Relaxed crystal structures

MgMnFeTaO6 (R3), relaxed in r2SCAN+U:
{"group": "R3", "cell": {"a": 5.203, "c": 13.945}, "sites": [["Mn", "3a", 0, 0, 0], ["Mg", "3a", 0, 0, 0.5067], ["Fe", "3a", 0, 0, 0.7208], ["Ta", "3a", 0, 0, 0.2133], ["O", "9b", 0.0534, 0.3476, 0.2801], ["O", "9b", 0.0401, 0.6871, 0.784]]}
